Relaxed crystal structures

CoRu3 (P63/mmc), relaxed in r2SCAN:
{"group": "P6_3/mmc", "cell": {"a": 5.309, "c": 4.185}, "sites": [["Co", "2c", "1/3", "2/3", 0.25], ["Ru", "6h", 0.8295, 0.659, 0.25]]}

CoRu3 (P63/mmc), relaxed in LDA:
{"group": "P6_3/mmc", "cell": {"a": 5.232, "c": 4.137}, "sites": [["Co", "2c", "1/3", "2/3", 0.25], ["Ru", "6h", 0.8298, 0.6596, 0.25]]}

NiRu3 (P63/mmc), relaxed in r2SCAN:
{"group": "P6_3/mmc", "cell": {"a": 5.303, "c": 4.202}, "sites": [["Ni", "2c", "1/3", "2/3", 0.25], ["Ru", "6h", 0.829, 0.658, 0.25]]}

NiRh3 (P63/mmc), relaxed in r2SCAN:
{"group": "P6_3/mmc", "cell": {"a": 5.325, "c": 4.292}, "sites": [["Ni", "2c", "1/3", "2/3", 0.25], ["Rh", "6h", 0.831, 0.662, 0.25]]}
